Relaxed structures: I4/mmm ZrH2(101) on P63/mmc Mg(0001)

10 cells of ZrH2(101) on 12 of Mg(0001), with [1-5-1] along [11-20]; the film is strained by +3.7% and −0.4% in the plane and −1.5% along its normal. The learned potential PET-MAD placed the film on the substrate, for up to three pairs of terminations. DFT then relaxed up to 6 Å on each side of the interface, with the rest of the substrate held and the rest of the film rigid, and the same atoms of each slab alone.

The interface (80 H, 60 Mg and 40 Zr atoms), relaxed in r2SCAN+rVV10:
180
Lattice="-9.4253 0 0 3.1418 -10.8834 0 0 0 35.84" pbc="T T F"
Mg -4.713 -9.976 6.835
Mg -1.571 -9.976 6.835
Mg 1.571 -9.976 6.835
Mg -6.283 -7.255 6.835
Mg -3.142 -7.255 6.835
Mg 0 -7.255 6.835
Mg -7.854 -4.534 6.835
Mg -4.713 -4.534 6.835
Mg -1.571 -4.534 6.835
Mg -6.283 -1.814 6.835
Mg -3.142 -1.814 6.835
Mg 0 -1.814 6.835
Mg -6.282 -9.071 9.451
Mg -3.14 -9.071 9.451
Mg 0.001 -9.071 9.451
Mg -4.711 -6.35 9.451
Mg -1.57 -6.35 9.451
Mg 1.572 -6.35 9.451
Mg -6.282 -3.629 9.451
Mg -3.14 -3.629 9.451
Mg 0.001 -3.629 9.451
Mg -7.853 -0.908 9.451
Mg -4.711 -0.908 9.451
Mg -1.57 -0.908 9.451
Mg -4.713 -9.976 12.049
Mg -1.571 -9.976 12.049
Mg 1.571 -9.976 12.049
Mg -6.283 -7.256 12.049
Mg -3.142 -7.256 12.049
Mg 0 -7.256 12.049
Mg -7.854 -4.535 12.049
Mg -4.713 -4.535 12.049
Mg -1.571 -4.535 12.049
Mg -6.284 -1.814 12.049
Mg -3.142 -1.814 12.049
Mg 0 -1.814 12.049
Mg -6.299 -9.089 14.518
Mg -3.213 -9.09 14.625
Mg -0.087 -9.023 14.579
Mg 1.617 -6.377 14.623
Mg -4.659 -6.332 14.563
Mg -1.56 -6.33 14.626
Mg -3.097 -3.582 14.646
Mg -7.88 -0.989 14.606
Mg -4.758 -0.888 14.641
Mg -1.6 -0.873 14.598
Mg -6.237 -3.662 14.666
Mg 0.032 -3.668 14.659
Mg 1.47 -9.771 16.971
Mg -6.008 -7.38 17.029
Mg -4.934 -10.226 17.12
Mg -1.646 -9.965 17.224
Mg -3.018 -7.416 17.227
Mg -4.596 -4.631 17.208
Mg -3.289 -1.688 17.22
Mg 0.177 -7.105 17.277
Mg -1.615 -4.595 17.303
Mg -7.726 -4.53 17.334
Mg -6.347 -1.86 17.29
Mg -0.334 -1.836 17.279
H -0.302 -10.127 19.342
H -2.841 -7.842 19.339
H -4.355 -2.476 19.342
H -6.282 -8.98 19.386
H 0.546 -6.865 19.365
H -5.395 -5.697 19.35
H -1.871 -4.668 19.371
H -7.871 -3.578 19.374
H -0.846 -1.44 19.36
H -6.873 -0.241 19.369
Zr 1.729 -10.469 19.933
Zr -4.268 -9.232 19.929
Zr -0.875 -8.289 19.947
Zr -3.416 -5.988 19.944
Zr -5.89 -3.833 19.949
Zr -4.888 -0.633 19.941
Zr -6.89 -7.127 19.95
Zr 0.094 -4.985 19.986
Zr -2.374 -2.813 19.955
Zr -8.275 -1.659 19.96
H -5.717 -10.658 20.63
H -2.326 -9.61 20.638
H 1.122 -8.556 20.614
H -4.871 -7.373 20.626
H -1.406 -6.351 20.628
H -3.898 -4.115 20.645
H -0.378 -3.062 20.643
H -2.908 -0.914 20.63
H -7.35 -5.223 20.651
H -6.35 -1.949 20.671
H 1.68 -10.243 22.022
H -4.306 -9.152 22.026
H -0.852 -8.072 22.034
H -6.812 -6.978 22.036
H -3.367 -5.89 22.037
H -5.869 -3.714 22.046
H -2.405 -2.626 22.041
H -8.374 -1.533 22.044
H -4.924 -0.45 22.04
H 0.098 -4.801 22.06
Zr -5.762 -10.536 22.722
Zr -2.312 -9.456 22.721
Zr 1.14 -8.369 22.715
Zr -4.832 -7.278 22.723
Zr -1.376 -6.193 22.723
Zr -7.34 -5.105 22.732
Zr -3.881 -4.013 22.724
Zr -0.419 -2.919 22.727
Zr -6.387 -1.838 22.735
Zr -2.93 -0.745 22.718
H -3.787 -10.795 23.364
H -0.334 -9.709 23.364
H -6.307 -8.619 23.364
H -2.852 -7.534 23.362
H 0.605 -6.448 23.369
H -5.357 -5.354 23.365
H -1.899 -4.264 23.367
H -7.867 -3.177 23.368
H -4.405 -2.087 23.365
H -0.954 -0.995 23.366
H -5.782 -10.247 24.77
H -2.325 -9.159 24.77
H 1.13 -8.07 24.77
H -4.839 -6.982 24.77
H -1.383 -5.894 24.77
H -7.352 -4.805 24.77
H -3.896 -3.717 24.77
H -0.44 -2.628 24.77
H -6.41 -1.54 24.77
H -2.954 -0.452 24.77
Zr -3.803 -10.524 25.419
Zr -0.347 -9.436 25.419
Zr -6.317 -8.347 25.419
Zr -2.861 -7.259 25.419
Zr 0.595 -6.171 25.419
Zr -5.374 -5.082 25.419
Zr -1.918 -3.994 25.419
Zr -7.887 -2.906 25.419
Zr -4.431 -1.817 25.419
Zr -0.976 -0.729 25.419
H -1.816 -10.781 26.134
H 1.64 -9.693 26.134
H -4.33 -8.604 26.134
H -0.874 -7.516 26.134
H -6.843 -6.428 26.134
H -3.387 -5.339 26.134
H 0.069 -4.251 26.134
H -5.901 -3.163 26.134
H -2.445 -2.074 26.134
H -8.414 -0.986 26.134
H -3.801 -10.241 27.538
H -0.345 -9.152 27.538
H -6.315 -8.064 27.538
H -2.859 -6.976 27.538
H 0.597 -5.888 27.538
H -5.372 -4.799 27.538
H -1.916 -3.711 27.538
H -7.885 -2.623 27.538
H -4.429 -1.534 27.538
H -0.973 -0.446 27.538
Zr -1.817 -10.494 28.138
Zr 1.639 -9.405 28.138
Zr -4.331 -8.317 28.138
Zr -0.875 -7.229 28.138
Zr -6.844 -6.14 28.138
Zr -3.388 -5.052 28.138
Zr 0.068 -3.964 28.138
Zr -5.902 -2.875 28.138
Zr -2.446 -1.787 28.138
Zr -8.415 -0.699 28.138
H 0.162 -10.826 28.976
H -5.807 -9.738 28.976
H -2.351 -8.65 28.976
H 1.105 -7.562 28.976
H -4.865 -6.473 28.976
H -1.409 -5.385 28.976
H -7.378 -4.296 28.976
H -3.922 -3.208 28.976
H -0.466 -2.12 28.976
H -6.436 -1.031 28.976

The strained slab of I4/mmm ZrH2(101) alone (80 H and 40 Zr atoms), relaxed in r2SCAN+rVV10:
120
Lattice="-9.4253 0 0 3.1418 -10.8834 0 0 0 23.04" pbc="T T F"
H -0.327 -10.334 6.63
H -6.297 -9.246 6.63
H -2.841 -8.157 6.63
H 0.615 -7.069 6.63
H -5.354 -5.981 6.63
H -1.898 -4.892 6.63
H -7.868 -3.804 6.63
H -4.412 -2.715 6.63
H -0.956 -1.627 6.63
H -6.925 -0.539 6.63
Zr 1.663 -10.661 7.464
Zr -4.306 -9.572 7.464
Zr -0.85 -8.484 7.464
Zr -6.819 -7.396 7.464
Zr -3.364 -6.307 7.464
Zr 0.092 -5.219 7.465
Zr -5.877 -4.13 7.464
Zr -2.421 -3.042 7.464
Zr -8.39 -1.954 7.465
Zr -4.934 -0.865 7.464
H -2.328 -9.83 8.047
H 1.128 -8.741 8.047
H -4.841 -7.653 8.047
H -1.385 -6.565 8.047
H -7.354 -5.476 8.047
H -3.898 -4.388 8.047
H -0.443 -3.3 8.047
H -6.412 -2.211 8.047
H -2.956 -1.123 8.047
H -8.925 -0.034 8.047
H 1.654 -10.4 9.464
H -4.315 -9.312 9.464
H -0.86 -8.224 9.464
H -6.829 -7.135 9.464
H -3.373 -6.047 9.464
H 0.083 -4.958 9.464
H -5.886 -3.87 9.464
H -2.43 -2.782 9.464
H -8.4 -1.694 9.464
H -4.944 -0.605 9.464
Zr -5.787 -10.649 10.168
Zr -2.331 -9.56 10.168
Zr 1.125 -8.472 10.168
Zr -4.845 -7.384 10.168
Zr -1.389 -6.295 10.168
Zr -7.358 -5.207 10.168
Zr -3.902 -4.119 10.168
Zr -0.446 -3.03 10.168
Zr -6.415 -1.942 10.168
Zr -2.959 -0.854 10.168
H -0.348 -9.825 10.815
H -6.317 -8.737 10.815
H -2.861 -7.649 10.815
H 0.595 -6.56 10.815
H -5.374 -5.472 10.815
H -1.919 -4.384 10.815
H -7.888 -3.296 10.815
H -4.432 -2.207 10.815
H -0.976 -1.119 10.815
H -6.945 -0.031 10.815
H -5.782 -10.348 12.21
H -2.326 -9.26 12.21
H 1.13 -8.171 12.21
H -4.839 -7.083 12.21
H -1.383 -5.995 12.21
H -7.352 -4.907 12.21
H -3.897 -3.818 12.21
H -0.441 -2.73 12.21
H -6.41 -1.641 12.21
H -2.954 -0.553 12.21
Zr -3.803 -10.625 12.859
Zr -0.347 -9.537 12.859
Zr -6.317 -8.449 12.859
Zr -2.861 -7.36 12.859
Zr 0.595 -6.272 12.859
Zr -5.374 -5.184 12.859
Zr -1.918 -4.095 12.859
Zr -7.888 -3.007 12.859
Zr -4.432 -1.919 12.859
Zr -0.976 -0.83 12.859
H -1.817 -10.882 13.574
H 1.639 -9.794 13.574
H -4.33 -8.706 13.574
H -0.874 -7.617 13.574
H -6.843 -6.529 13.574
H -3.387 -5.441 13.574
H 0.069 -4.352 13.574
H -5.901 -3.264 13.574
H -2.445 -2.175 13.574
H -8.414 -1.087 13.574
H -3.801 -10.342 14.978
H -0.345 -9.254 14.978
H -6.315 -8.165 14.978
H -2.859 -7.077 14.978
H 0.597 -5.989 14.978
H -5.372 -4.9 14.978
H -1.916 -3.812 14.978
H -7.885 -2.724 14.978
H -4.429 -1.635 14.978
H -0.974 -0.547 14.978
Zr -1.817 -10.595 15.578
Zr 1.639 -9.507 15.578
Zr -4.331 -8.418 15.578
Zr -0.875 -7.33 15.578
Zr -6.844 -6.242 15.578
Zr -3.388 -5.153 15.578
Zr 0.068 -4.065 15.578
Zr -5.902 -2.977 15.578
Zr -2.446 -1.888 15.578
Zr -8.415 -0.8 15.578
H -5.808 -9.839 16.415
H -2.351 -8.751 16.415
H 1.104 -7.663 16.415
H -4.865 -6.574 16.415
H -1.409 -5.486 16.415
H -7.378 -4.398 16.415
H -3.922 -3.309 16.415
H -0.466 -2.221 16.415
H -6.436 -1.133 16.415
H -2.98 -0.044 16.415
